Relaxed point defects in BaV8O21 (P-1)

Each is one defect in a periodic cell, named by the atoms that it adds and removes. Nearby atoms may have rearranged, and its site needn't be the most stable one. Unless it was free, the lattice is the bulk crystal's, which may come from another functional.

Mo in place of one V atom (Ba4MoO84V31, atomic moments summing to 1 μB), loosely relaxed in r2SCAN:
120
Lattice="5.3389 -7.5495 -0.0424 8.8772 7.5301 0.0561 0.0222 0.1546 14.8624" pbc="T T T"
O 7.101 -0.003 0.025
O 10.656 -0.012 0.023
O 3.558 -0.093 0.066
O 8.876 7.527 0.064
O 3.562 -2.955 0.488
O 7.103 -2.955 0.482
O 10.659 -2.942 0.508
O 8.875 4.597 0.527
O 7.092 -5.775 0.698
O 5.343 1.78 0.741
O 8.888 1.766 0.745
O 12.427 1.754 0.733
V 5.293 -6.195 1.098
V 5.327 -2.846 1.059
V 8.878 -2.8 1.077
Mo 3.546 1.318 1.138
V 7.096 4.707 1.103
V 10.652 4.714 1.111
V 7.146 1.362 1.158
V 10.653 1.357 1.164
O 5.338 -4.308 2.077
O 8.884 -4.289 2.099
O 5.335 -1.66 2.149
O 1.781 -1.633 2.118
O 8.866 -1.626 2.146
O 7.111 3.243 2.124
O 10.658 3.235 2.125
O 7.108 5.884 2.199
O 5.299 -6.869 2.575
O 7.116 0.691 2.638
O 10.698 0.674 2.635
O 3.589 0.665 2.711
O 5.384 2.43 3.845
O 7.171 -4.999 3.855
O 12.498 2.411 3.851
O 8.938 2.55 3.902
V 5.504 -4.641 3.996
V 7.275 2.907 4.043
V 10.838 2.913 4.029
V 3.729 2.932 4.057
O 5.423 -3.158 4.645
Ba 12.437 -0.374 4.634
O 9.108 -3.171 4.697
Ba 5.383 -0.369 4.651
O 7.188 4.39 4.692
O 10.88 4.362 4.706
O 5.305 -5.766 5.544
O 3.608 1.772 5.598
O 7.069 1.782 5.594
O 10.708 1.762 5.588
O 3.694 -1.35 6.604
O 10.791 -1.368 6.628
O 7.056 -1.318 6.608
O 8.8 6.232 6.662
O 7.116 -4.289 6.924
O 3.576 -4.339 7.034
O 8.881 3.26 6.965
V 5.355 -4.94 7.081
V 3.546 2.626 7.113
V 7.125 2.604 7.135
V 10.651 2.621 7.097
O 5.345 3.197 7.108
V 7.119 -2.464 7.742
O 8.894 -3.063 7.797
V 3.587 -2.479 7.753
V 10.695 -2.488 7.785
O 10.664 4.488 7.817
V 8.884 5.082 7.79
O 5.357 -3.112 7.895
O 7.126 4.429 7.959
O 5.428 -6.085 8.215
O 3.441 1.498 8.263
O 7.21 1.453 8.263
O 10.547 1.499 8.252
O 3.532 -1.625 9.27
O 7.161 -1.629 9.276
O 10.638 -1.622 9.294
O 8.939 5.906 9.331
O 3.363 -4.233 10.127
O 7.057 -4.237 10.172
Ba 1.776 0.509 10.242
O 5.129 3.332 10.209
O 8.813 3.301 10.232
Ba 8.9 0.508 10.259
V 3.405 -2.785 10.805
V 6.968 -2.753 10.817
V 10.508 -2.771 10.847
V 8.731 4.785 10.879
O 5.299 -2.411 10.972
O 1.753 -2.284 11.015
O 8.847 -2.272 11.027
O 7.067 5.14 11.03
O 7.147 -0.551 12.267
O 3.539 -0.545 12.259
O 10.633 -0.55 12.274
O 8.916 6.978 12.302
O 7.111 -5.742 12.668
O 3.579 -3.118 12.73
O 7.141 -3.108 12.739
O 5.382 1.785 12.734
O 8.889 1.795 12.722
O 12.465 1.753 12.739
O 5.331 4.438 12.796
O 8.902 4.434 12.792
V 3.579 -1.357 13.656
V 7.131 -1.222 13.747
V 10.682 -1.227 13.75
V 3.577 -4.612 13.761
V 7.118 -4.551 13.75
V 5.374 2.97 13.793
V 8.909 2.977 13.812
V 8.897 6.303 13.782
O 1.807 -1.623 14.13
O 5.352 -1.632 14.129
O 8.902 -1.629 14.162
O 7.12 5.916 14.186
O 5.357 -4.463 14.33
O 3.566 3.016 14.393
O 7.135 3.085 14.391
O 10.677 3.065 14.367

W in place of one V atom (Ba4O84V31W, charge +1), loosely relaxed in r2SCAN:
120
Lattice="5.3389 -7.5495 -0.0424 8.8772 7.5301 0.0561 0.0222 0.1546 14.8624" pbc="T T T"
O 3.56 -0.029 0.021
O 7.102 -0.009 0.006
O 10.66 -0.011 0.012
O 3.561 -2.931 0.487
O 7.108 -2.94 0.476
O 10.661 -2.92 0.506
O 8.873 4.601 0.528
O 7.112 -5.768 0.7
O 5.332 1.785 0.738
O 12.438 1.765 0.742
O 8.88 1.776 0.751
V 5.329 -2.854 1.047
V 5.341 -6.18 1.08
V 8.879 -2.796 1.07
V 3.557 1.35 1.1
V 7.11 1.368 1.132
V 10.661 1.367 1.145
V 7.097 4.702 1.105
V 10.652 4.717 1.113
O 5.345 -4.31 2.076
O 8.883 -4.278 2.094
O 5.342 -1.667 2.133
O 1.772 -1.634 2.121
O 8.865 -1.624 2.145
O 7.097 3.24 2.129
O 10.662 3.234 2.128
O 7.115 5.883 2.197
O 5.315 -6.855 2.556
O 3.605 0.728 2.608
O 7.109 0.703 2.615
O 10.702 0.689 2.617
O 7.156 -5.122 3.836
O 5.376 2.368 3.834
O 12.504 2.394 3.851
O 8.939 2.556 3.905
V 3.708 2.802 3.947
V 5.505 -4.69 3.979
V 7.275 2.885 4.031
V 10.846 2.912 4.028
O 5.476 -3.204 4.627
Ba 5.38 -0.443 4.568
Ba 12.454 -0.388 4.616
O 7.154 4.362 4.691
O 10.898 4.359 4.705
O 9.026 -3.441 4.873
O 3.6 1.567 5.539
O 5.287 -5.784 5.562
O 7.076 1.764 5.593
O 10.711 1.766 5.589
O 3.705 -1.333 6.628
O 7.024 -1.269 6.635
O 10.809 -1.326 6.644
O 8.804 6.253 6.672
O 7.099 -4.275 6.874
O 8.89 3.281 6.94
O 3.567 -4.324 7.042
W 3.54 2.624 7.012
V 5.308 -4.935 7.078
V 7.174 2.608 7.111
V 10.649 2.632 7.095
O 5.352 3.196 7.073
O 8.894 -3.034 7.766
V 3.583 -2.457 7.779
V 7.091 -2.414 7.764
V 10.722 -2.442 7.802
O 10.663 4.503 7.825
V 8.89 5.101 7.798
O 5.362 -3.105 7.901
O 7.124 4.434 7.949
O 5.419 -6.063 8.224
O 3.426 1.482 8.288
O 7.244 1.473 8.251
O 10.538 1.515 8.252
O 3.532 -1.605 9.289
O 7.163 -1.598 9.286
O 10.643 -1.588 9.296
O 8.93 5.922 9.334
O 3.361 -4.209 10.151
O 7.07 -4.219 10.165
O 8.815 3.313 10.227
O 5.125 3.359 10.173
Ba 1.751 0.518 10.285
Ba 8.912 0.534 10.275
V 3.402 -2.766 10.841
V 6.973 -2.748 10.845
V 10.513 -2.766 10.861
V 8.732 4.791 10.884
O 5.309 -2.399 10.975
O 1.743 -2.263 11.023
O 8.856 -2.252 11.024
O 7.066 5.151 11.027
O 7.139 -0.562 12.26
O 10.645 -0.558 12.272
O 3.534 -0.547 12.26
O 8.898 6.975 12.307
O 7.121 -5.75 12.685
O 3.58 -3.095 12.747
O 7.143 -3.106 12.748
O 5.366 1.776 12.741
O 8.887 1.794 12.735
O 12.473 1.772 12.745
O 5.336 4.437 12.797
O 8.9 4.439 12.797
V 3.576 -1.253 13.716
V 7.126 -1.228 13.739
V 10.683 -1.23 13.747
V 3.584 -4.584 13.759
V 7.139 -4.566 13.774
V 5.356 2.955 13.807
V 8.906 2.979 13.821
V 8.892 6.306 13.786
O 1.803 -1.631 14.126
O 5.355 -1.643 14.118
O 8.906 -1.637 14.142
O 7.122 5.899 14.174
O 5.365 -4.461 14.346
O 3.569 3.049 14.392
O 7.131 3.081 14.401
O 10.677 3.057 14.382
O 8.9 7.681 14.911

W in place of one V atom (Ba4O84V31W, charge -1), loosely relaxed in r2SCAN:
120
Lattice="5.3389 -7.5495 -0.0424 8.8772 7.5301 0.0561 0.0222 0.1546 14.8624" pbc="T T T"
O 3.556 -0.07 0.045
O 7.111 -0.007 0.025
O 10.658 -0.014 0.022
O 14.203 -0.025 0.022
O 7.104 -2.966 0.489
O 10.656 -2.958 0.515
O 3.559 -2.943 0.491
O 8.871 4.591 0.531
O 7.082 -5.782 0.694
O 5.353 1.768 0.737
O 8.893 1.765 0.736
O 12.423 1.757 0.723
V 5.323 -2.827 1.048
V 5.283 -6.194 1.098
V 8.879 -2.784 1.058
W 3.547 1.361 1.141
V 7.095 4.72 1.094
V 10.648 4.734 1.103
V 7.153 1.359 1.16
V 10.655 1.36 1.161
O 5.329 -4.296 2.072
O 8.883 -4.309 2.083
O 1.769 -1.618 2.116
O 5.341 -1.648 2.145
O 7.113 3.248 2.122
O 10.659 3.249 2.124
O 8.867 -1.633 2.152
O 7.104 5.891 2.199
O 5.29 -6.86 2.585
O 7.121 0.693 2.648
O 10.699 0.68 2.641
O 3.591 0.658 2.732
O 7.165 -4.997 3.856
O 5.38 2.433 3.852
O 12.494 2.411 3.861
O 8.936 2.547 3.908
V 5.493 -4.637 3.976
V 3.717 2.923 4.048
V 7.269 2.908 4.024
V 10.829 2.914 4.013
O 5.41 -3.155 4.629
Ba 5.374 -0.364 4.621
Ba 12.435 -0.368 4.61
O 9.094 -3.176 4.68
O 7.182 4.391 4.677
O 10.869 4.363 4.694
O 5.307 -5.763 5.545
O 3.606 1.772 5.604
O 7.069 1.782 5.594
O 10.708 1.761 5.591
O 3.701 -1.351 6.61
O 10.799 -1.368 6.622
O 7.046 -1.317 6.605
O 8.795 6.232 6.66
O 7.117 -4.286 6.923
O 3.577 -4.342 7.044
O 8.882 3.26 6.963
V 5.356 -4.941 7.079
V 3.546 2.629 7.115
V 7.128 2.601 7.13
V 10.651 2.619 7.096
O 5.345 3.195 7.111
V 7.117 -2.461 7.741
O 8.895 -3.058 7.789
V 3.589 -2.478 7.763
V 10.698 -2.486 7.783
O 10.665 4.489 7.815
V 8.884 5.083 7.791
O 5.359 -3.114 7.9
O 7.127 4.427 7.958
O 5.438 -6.089 8.213
O 3.437 1.503 8.269
O 7.218 1.45 8.26
O 10.54 1.496 8.252
O 3.534 -1.623 9.273
O 7.164 -1.627 9.272
O 10.641 -1.62 9.286
O 8.938 5.905 9.327
O 3.374 -4.228 10.152
O 7.07 -4.234 10.183
O 5.14 3.333 10.218
O 8.819 3.3 10.242
Ba 1.777 0.503 10.264
Ba 8.904 0.503 10.278
V 3.412 -2.78 10.834
V 6.98 -2.749 10.83
V 10.52 -2.768 10.857
V 8.739 4.782 10.895
O 5.309 -2.407 10.968
O 1.752 -2.281 11.009
O 8.855 -2.266 11.018
O 7.071 5.144 11.023
O 3.538 -0.553 12.243
O 7.15 -0.555 12.258
O 10.635 -0.553 12.267
O 8.917 6.975 12.295
O 7.109 -5.746 12.663
O 3.581 -3.12 12.733
O 7.15 -3.114 12.739
O 12.463 1.748 12.729
O 5.387 1.778 12.724
O 8.895 1.783 12.716
O 5.329 4.427 12.794
O 8.899 4.423 12.792
V 3.579 -1.318 13.675
V 7.129 -1.221 13.746
V 3.573 -4.618 13.755
V 7.11 -4.559 13.752
V 10.684 -1.227 13.751
V 5.384 2.957 13.792
V 8.915 2.959 13.814
V 8.898 6.304 13.783
O 1.802 -1.623 14.129
O 5.357 -1.633 14.13
O 8.904 -1.633 14.172
O 7.116 5.909 14.192
O 5.357 -4.459 14.319
O 3.568 3.006 14.396
O 7.137 3.081 14.382
O 10.677 3.07 14.357

W in place of one V atom (Ba8O168V63W, atomic moments summing to 1 μB), loosely relaxed in r2SCAN:
240
Lattice="12.447 -7.5592 -0.0355 0.0222 0.1546 14.8624 -3.5383 -15.0797 -0.0985" pbc="T T T"
O 3.576 -15.094 -0.075
O 7.14 -15.102 -0.084
O 0.017 -15.17 -0.031
O 5.329 -7.556 -0.041
O 8.878 -7.557 -0.039
O 12.431 -7.561 -0.032
O -1.762 -7.542 -0.045
O 1.779 -7.549 -0.04
O 3.559 -18.024 0.378
O 7.129 -18.021 0.404
O -1.765 -10.497 0.427
O 5.335 -10.493 0.43
O 8.9 -10.475 0.45
O 1.784 -10.484 0.452
O -0.003 -2.932 0.465
O 3.556 -2.947 0.488
O 7.105 -20.86 0.588
O 1.82 -13.311 0.647
O 5.369 -13.324 0.647
O 8.914 -13.319 0.641
O -1.795 -13.312 0.651
O 0.01 -5.764 0.688
O 3.554 -5.776 0.682
O 7.098 -5.775 0.691
V 8.844 -21.285 0.999
V 1.786 -17.926 0.958
V 5.339 -17.909 0.969
V 8.895 -17.94 0.966
W 0.01 -13.734 1.046
V 3.565 -10.39 1.007
V 7.116 -10.37 1.018
V 10.666 -10.39 1.012
V 0.006 -10.34 1.01
V 3.63 -13.732 1.053
V 7.148 -13.731 1.052
V 10.686 -13.723 1.053
V 1.78 -6.172 1.097
V 5.336 -6.184 1.091
V 8.867 -6.187 1.097
V 1.77 -2.822 1.057
O 5.342 -19.392 1.977
O 8.901 -19.403 1.983
O 1.796 -16.74 2.047
O 5.331 -16.734 2.039
O 3.581 -11.852 2.027
O 7.129 -11.854 2.028
O 0.013 -11.845 2.028
O 10.685 -11.849 2.035
O 8.921 -16.76 2.058
O -0.007 -9.172 2.085
O 3.573 -9.207 2.097
O 7.101 -9.194 2.087
O 10.679 -9.21 2.105
O 1.779 -4.303 2.069
O 5.336 -4.306 2.076
O 1.769 -1.64 2.119
O 8.856 -21.96 2.475
O 3.595 -14.397 2.534
O 7.183 -14.409 2.527
O 10.676 -14.398 2.53
O 0.056 -14.414 2.638
O 1.824 -6.857 2.567
O 5.328 -6.857 2.569
O 8.918 -6.866 2.57
O 7.189 -20.228 3.699
O 1.856 -12.662 3.746
O 8.967 -12.687 3.749
O -1.708 -12.537 3.797
O 5.406 -12.543 3.807
O 3.623 -5.142 3.789
O 0.064 -5 3.848
V 5.53 -19.725 3.881
V 9.07 -19.743 3.905
V 7.309 -12.181 3.931
O 7.168 -5.014 3.853
V 0.195 -12.182 3.959
V 3.742 -12.188 3.951
V 10.847 -12.201 3.954
V 5.504 -4.655 3.996
V 1.964 -4.635 3.975
O 1.878 -18.251 4.544
Ba 1.832 -15.459 4.539
Ba 8.912 -15.464 4.531
O 5.577 -18.275 4.553
O 8.979 -18.259 4.551
O 0.232 -10.727 4.621
O 3.654 -10.702 4.595
O 7.359 -10.73 4.603
O 10.756 -10.717 4.602
Ba 3.576 -7.914 4.575
Ba 10.661 -7.928 4.58
O 2.014 -3.184 4.644
O 8.872 -20.863 5.455
O 0.073 -13.317 5.507
O 3.535 -13.31 5.499
O 7.178 -13.324 5.494
O 10.643 -13.325 5.505
O 1.836 -5.779 5.537
O 5.305 -5.779 5.546
O 8.942 -5.787 5.544
O 0.156 -16.44 6.508
O 3.507 -16.399 6.516
O 7.261 -16.448 6.527
O -1.846 -8.852 6.547
O 1.923 -8.899 6.565
O 5.264 -8.858 6.56
O 9.026 -8.908 6.579
O -0.081 -1.31 6.599
O -1.765 -11.822 6.866
O 5.342 -11.828 6.869
O 0.002 -4.281 6.908
O 7.113 -4.291 6.918
V 5.342 -20.007 6.955
V 8.922 -20.032 6.99
O 7.145 -19.437 6.958
V 0.003 -12.452 7.015
V 3.585 -12.481 7.037
V 7.11 -12.464 7.003
V 10.692 -12.493 7.039
O 1.805 -11.888 7.01
O 8.914 -11.898 7.009
V 1.771 -4.917 7.044
O 3.576 -4.351 7.043
V 5.356 -4.945 7.08
V 3.581 -17.548 7.648
O 5.357 -18.142 7.68
V 7.159 -17.573 7.681
O 0.016 -10.586 7.724
O 7.124 -10.6 7.726
V -1.763 -9.994 7.683
V 1.821 -10.021 7.721
V 5.347 -10.004 7.693
V 8.927 -10.034 7.731
V 0.007 -2.456 7.73
O 1.82 -18.198 7.803
O 8.928 -18.207 7.815
O 1.787 -3.049 7.758
V 3.59 -2.487 7.757
O 3.588 -10.655 7.859
O 10.697 -10.668 7.863
O 9.002 -21.178 8.123
O -0.101 -13.576 8.171
O 3.672 -13.628 8.168
O 7.007 -13.59 8.156
O 10.777 -13.639 8.172
O 5.439 -6.09 8.214
O 8.777 -6.052 8.207
O 1.667 -6.041 8.198
O -0.016 -16.707 9.171
O 3.625 -16.715 9.182
O 7.095 -16.71 9.19
O -1.714 -9.158 9.217
O 1.755 -9.156 9.229
O 5.393 -9.173 9.229
O 8.861 -9.173 9.24
O 0.059 -1.626 9.268
O 6.917 -19.302 10.081
Ba -1.769 -14.567 10.14
O -1.823 -11.766 10.123
O 5.28 -11.78 10.133
O 8.685 -11.765 10.129
O 1.577 -11.748 10.121
O 3.353 -4.229 10.146
Ba 5.36 -14.573 10.156
Ba 0.016 -7.022 10.196
Ba 7.128 -7.038 10.203
O -0.06 -4.234 10.171
O 7.053 -4.24 10.181
V 3.423 -17.837 10.729
V 6.964 -17.852 10.752
V -1.912 -10.279 10.761
V 1.626 -10.295 10.786
V 5.191 -10.295 10.779
V 8.731 -10.315 10.802
V 3.398 -2.777 10.813
V -0.148 -2.749 10.816
O 1.753 -17.483 10.869
O 8.871 -17.489 10.884
O 5.304 -17.351 10.935
O 10.636 -9.953 10.925
O 3.524 -9.94 10.928
O -0.033 -9.794 10.98
O 7.071 -9.813 10.984
O 1.744 -2.273 11.018
O -0.006 -15.624 12.162
O 3.603 -15.632 12.163
O 7.104 -15.638 12.168
O -1.74 -8.089 12.209
O 1.761 -8.087 12.215
O 5.366 -8.104 12.21
O 8.867 -8.097 12.21
O 0.03 -0.55 12.243
O 7.15 -20.849 12.59
O 3.584 -18.185 12.645
O -1.779 -13.271 12.615
O 1.857 -13.291 12.634
O 5.367 -13.291 12.626
O 8.943 -13.308 12.644
O 7.144 -18.189 12.654
O 5.359 -10.651 12.696
O -1.737 -10.641 12.689
O 1.794 -10.643 12.701
O 8.917 -10.648 12.703
O 3.588 -5.774 12.689
O 0.012 -5.739 12.667
O 7.117 -5.747 12.67
O 0.021 -3.095 12.735
O 3.574 -3.109 12.737
V 0.037 -16.424 13.566
V 3.593 -16.313 13.638
V 7.147 -16.318 13.642
V 7.135 -19.671 13.657
V -1.769 -12.083 13.699
V 1.849 -12.11 13.698
V 5.389 -12.107 13.715
V 8.932 -12.13 13.711
V -1.753 -8.754 13.69
V 1.808 -8.762 13.69
V 5.359 -8.774 13.69
V 8.912 -8.776 13.685
V 0.013 -1.227 13.719
V 0.029 -4.556 13.757
V 3.58 -4.607 13.767
V 7.13 -4.566 13.763
O 1.81 -16.704 14.027
O 5.371 -16.713 14.047
O 8.932 -16.733 14.041
O 0.03 -9.18 14.095
O 3.579 -9.184 14.082
O 7.133 -9.183 14.092
O 10.689 -9.173 14.086
O 1.801 -1.619 14.128
O 5.358 -19.56 14.228
O 8.924 -19.558 14.245
O 0.031 -12.091 14.297
O 3.605 -12.011 14.295
O 7.148 -12.025 14.281
O 10.708 -12.009 14.302
O 1.801 -4.471 14.315
O 5.354 -4.463 14.336

Ti in place of one V atom (Ba4O84TiV31, charge -1), relaxed in r2SCAN:
120
Lattice="5.3389 -7.5495 -0.0424 8.8772 7.5301 0.0561 0.0222 0.1546 14.8624" pbc="T T T"
O 3.554 -2.907 0.469
O 7.111 -2.949 0.478
O 10.669 -2.938 0.507
O 8.87 4.6 0.513
O 7.054 -5.774 0.694
O 5.388 1.76 0.731
O 8.891 1.78 0.732
O 12.425 1.783 0.731
V 5.325 -2.839 1.033
V 5.33 -6.174 1.076
V 8.883 -2.806 1.069
V 7.113 1.357 1.127
V 10.66 1.36 1.121
V 7.101 4.698 1.099
V 10.648 4.722 1.094
Ti 3.549 1.399 1.274
O 5.311 -4.286 2.074
O 8.894 -4.263 2.109
O 1.756 -1.622 2.098
O 5.346 -1.646 2.113
O 8.876 -1.607 2.114
O 7.131 3.247 2.131
O 10.657 3.246 2.118
O 7.117 5.887 2.187
O 5.311 -6.838 2.56
O 7.107 0.694 2.61
O 10.703 0.688 2.599
O 3.613 0.76 2.851
O 12.48 2.389 3.847
O 7.137 -4.982 3.867
O 5.43 2.448 3.875
O 8.948 2.522 3.902
V 5.483 -4.629 3.989
V 3.737 2.846 4.03
V 7.288 2.917 4.047
V 10.829 2.914 4.018
O 5.385 -3.145 4.637
Ba 5.321 -0.37 4.593
Ba 12.447 -0.364 4.618
O 9.078 -3.251 4.675
O 7.228 4.406 4.687
O 10.879 4.366 4.689
O 5.286 -5.758 5.551
O 3.609 1.735 5.615
O 7.09 1.787 5.605
O 10.711 1.767 5.599
O 3.696 -1.353 6.626
O 10.804 -1.363 6.623
O 7.033 -1.311 6.621
O 8.798 6.232 6.654
O 7.112 -4.289 6.921
O 8.885 3.261 6.972
V 5.354 -4.94 7.088
O 3.574 -4.341 7.061
V 3.543 2.625 7.104
V 7.128 2.601 7.143
V 10.653 2.621 7.107
O 5.347 3.193 7.108
V 7.115 -2.462 7.747
O 8.895 -3.056 7.775
V 3.589 -2.474 7.782
V 10.694 -2.488 7.778
O 10.663 4.49 7.826
V 8.884 5.084 7.787
O 5.357 -3.115 7.914
O 7.127 4.427 7.957
O 5.439 -6.091 8.217
O 3.436 1.517 8.275
O 7.214 1.45 8.274
O 10.543 1.493 8.26
O 3.531 -1.609 9.287
O 7.172 -1.642 9.286
O 10.635 -1.636 9.288
O 8.932 5.91 9.322
O 7.049 -4.255 10.194
O 3.358 -4.208 10.164
O 5.13 3.308 10.23
O 8.816 3.292 10.225
Ba 1.799 0.51 10.263
Ba 8.9 0.493 10.252
V 6.965 -2.772 10.845
V 3.396 -2.764 10.855
V 10.511 -2.791 10.862
V 8.731 4.775 10.875
O 5.305 -2.407 10.974
O 1.732 -2.267 11.012
O 8.855 -2.282 11.028
O 7.068 5.14 11.011
O 3.523 -0.556 12.241
O 7.143 -0.579 12.245
O 10.644 -0.575 12.256
O 8.906 6.973 12.298
O 7.12 -5.764 12.687
O 3.571 -3.12 12.727
O 7.145 -3.125 12.748
O 5.371 1.764 12.747
O 8.89 1.781 12.714
O 12.474 1.753 12.737
O 5.353 4.424 12.797
O 8.89 4.425 12.778
V 3.586 -4.588 13.738
V 10.686 -1.252 13.732
V 3.575 -1.19 13.748
V 7.125 -1.241 13.731
V 7.148 -4.586 13.785
V 5.353 2.935 13.822
V 8.907 2.968 13.804
V 8.9 6.308 13.783
O 5.375 -1.659 14.1
O 8.92 -1.664 14.128
O 1.775 -1.649 14.108
O 7.116 5.883 14.166
O 5.354 -4.451 14.331
O 3.574 3.062 14.375
O 7.144 3.084 14.385
O 10.674 3.056 14.365
O 3.577 0.104 14.846
O 7.169 0.126 14.855
O 10.686 0.133 14.862
O 14.196 0.127 14.864

Ti in place of one V atom (Ba4O84TiV31, charge +1), loosely relaxed in r2SCAN:
120
Lattice="5.3389 -7.5495 -0.0424 8.8772 7.5301 0.0561 0.0222 0.1546 14.8624" pbc="T T T"
O 10.69 0.009 0.01
O 7.172 -0.02 0.066
O 3.589 -0.034 0.174
O 3.578 -2.867 0.522
O 7.131 -2.907 0.5
O 10.675 -2.897 0.513
O 8.89 4.653 0.538
O 5.442 1.83 0.634
O 7.087 -5.754 0.718
O 8.92 1.831 0.723
O 12.443 1.826 0.752
V 5.331 -6.161 1.082
V 5.356 -2.805 1.082
V 8.908 -2.726 1.1
V 7.169 1.385 1.098
V 10.679 1.382 1.119
Ti 3.628 1.574 1.099
V 7.11 4.744 1.091
V 10.668 4.784 1.124
O 5.341 -4.275 2.096
O 8.833 -4.186 2.128
O 1.8 -1.561 2.13
O 8.896 -1.529 2.146
O 7.101 3.258 2.068
O 10.665 3.291 2.146
O 5.376 -1.637 2.191
O 7.116 5.903 2.207
O 5.281 -6.84 2.558
O 10.677 0.735 2.611
O 7.143 0.841 2.659
O 4.319 1.101 2.892
O 5.089 2.167 3.596
O 7.062 -5.141 3.809
O 12.469 2.368 3.823
O 8.916 2.647 3.923
V 7.24 2.732 3.918
V 5.332 -4.698 3.999
V 10.793 2.938 4.008
V 3.394 2.882 4.084
O 6.851 4.183 4.548
Ba 12.366 -0.452 4.614
O 5.313 -3.234 4.677
O 8.845 -3.227 4.728
Ba 5.42 -0.504 4.742
O 10.888 4.368 4.709
O 5.273 -5.813 5.543
O 6.972 1.698 5.491
O 10.699 1.756 5.531
O 3.592 1.747 5.598
O 3.67 -1.408 6.619
O 7.104 -1.393 6.636
O 10.744 -1.429 6.602
O 8.773 6.17 6.598
O 8.856 3.225 6.873
O 7.108 -4.355 6.956
V 7.109 2.569 7.036
V 5.342 -4.986 7.095
O 3.559 -4.395 7.053
V 3.546 2.583 7.136
V 10.632 2.589 7.067
O 5.334 3.162 7.062
V 3.575 -2.528 7.778
V 7.124 -2.524 7.785
V 10.692 -2.531 7.78
O 10.641 4.431 7.814
V 8.866 5.048 7.754
O 5.352 -3.163 7.909
O 8.897 -3.135 7.85
O 7.12 4.376 7.921
O 5.417 -6.136 8.22
O 7.208 1.426 8.164
O 10.494 1.447 8.195
O 3.483 1.436 8.267
O 3.54 -1.653 9.274
O 7.16 -1.653 9.294
O 10.651 -1.638 9.271
O 8.931 5.895 9.279
O 3.342 -4.228 10.202
O 7.05 -4.244 10.191
Ba 8.886 0.518 10.239
O 5.14 3.335 10.208
O 8.826 3.313 10.212
Ba 1.804 0.518 10.26
V 6.971 -2.763 10.847
V 10.519 -2.763 10.838
V 8.745 4.802 10.847
V 3.404 -2.77 10.855
O 5.31 -2.397 10.998
O 8.858 -2.263 11.028
O 1.754 -2.226 11.014
O 7.083 5.154 11.021
O 7.147 -0.533 12.281
O 10.651 -0.527 12.258
O 8.923 7.017 12.304
O 3.541 -0.416 12.363
O 7.086 -5.717 12.7
O 5.427 1.819 12.679
O 8.964 1.823 12.699
O 7.17 -3.085 12.774
O 3.587 -3.033 12.761
O 12.49 1.827 12.756
O 5.342 4.474 12.799
O 8.935 4.474 12.775
V 7.14 -1.237 13.739
V 10.699 -1.217 13.722
V 3.595 -4.518 13.758
V 7.122 -4.548 13.801
V 3.592 -1.139 13.81
V 5.419 2.974 13.77
V 8.96 3.012 13.782
V 8.913 6.338 13.776
O 1.805 -1.584 14.147
O 5.389 -1.602 14.15
O 8.928 -1.611 14.145
O 7.131 5.917 14.156
O 7.189 3.11 14.343
O 5.37 -4.402 14.362
O 3.598 3.015 14.415
O 10.702 3.114 14.396
O 14.209 0.164 14.862
